Crystal record: SrPb2I2Br4 (Pm)

SrPb2I2Br4 was derived from CaPb2Br6 (R-3m; itself a constructed crystal) by replacing Ca by Sr, then replacing 33.3% of the Br by I in an ordered pattern.

How was it computed?
The geometry is from rVV10 (420 eV cutoff) under symmetry constraints. Single-point runs followed with the hybrid HSE06.

Computing times, on virtual CPUs of a shared AMD EPYC server
Method | k-points | One run
rVV10 | 5×3×1 | 60 s on 2 CPUs
r2SCAN+rVV10 | 5×3×1 | 32 s on 2 CPUs
DD-r2SCANH | 3×2×1 | 2 min on 2 CPUs
HSE06 | 4×2×1 | 2.1 min on 2 CPUs
One run is the wall time to compute the 18-atom cell from scratch, at fixed geometry with those k-points, plus any analysis of its bands, orbitals and charges, which differs between methods. One run of DD-r2SCANH leaves out the run for its permittivity. Semilocal runs correct the energies, forces and stresses of HSE06 for a coarse k-mesh, and a single run's time leaves them out.

Spin-orbit coupling is left out of the properties listed below, though the crystal holds I and Pb. The formation energy's elemental references include the Br2 molecule and the I2 molecule. The HSE06 k-mesh is coarse, which can put its gap about 0.05 eV off. The geometry comes from the rVV10 functional, which tends to make lattice constants too large, by up to about 3%.

Where are the atoms?
The crystal is monoclinic (Pm). Its primitive cell in POSCAR format:
SrPb2I2Br4
1.0
-2.2824 -3.9532 0
-6.8446 3.9517 0.0047
2.2916 -1.3231 -19.1657
Sr Br I Pb
2 8 4 4
Direct
0 0.004 0.0114
0.5 0.504 0.0068
0 0.9214 0.748
0.5 0.4133 0.7526
0.5 0.5776 0.2509
0 0.8143 0.4232
0.5 0.2991 0.422
0 0.1982 0.577
0 0.6922 0.0909
0.5 0.2037 0.0901
0 0.0825 0.2377
0.5 0.6826 0.5668
0 0.2989 0.9074
0.5 0.8076 0.908
0.5 0.0593 0.663
0 0.5527 0.6685
0.5 0.941 0.3367
0 0.4479 0.3392

What does the calculation predict?
Property | rVV10 | HSE06
Band gap (eV) | 2.11 | 3.16
Formation energy (eV/atom) | −1.490 | n/a
Volume per atom (Å³) | 38.41 | n/a

In rVV10 the gap is direct in this ordered cell; the valence edge is mainly I p and Br p; the conduction edge is mainly Pb p. The hybrid DD-r2SCANH in a DFT program disagrees on the band gap, giving 3.97 eV.

What is known of its stability?
At 0 K, r2SCAN+rVV10 in a DFT program finds no imaginary vibration at the zone centre. Its rVV10 energy of mixing from SrPb2Br6 and SrPb2I6 in the R-3m structure is +14 meV/atom.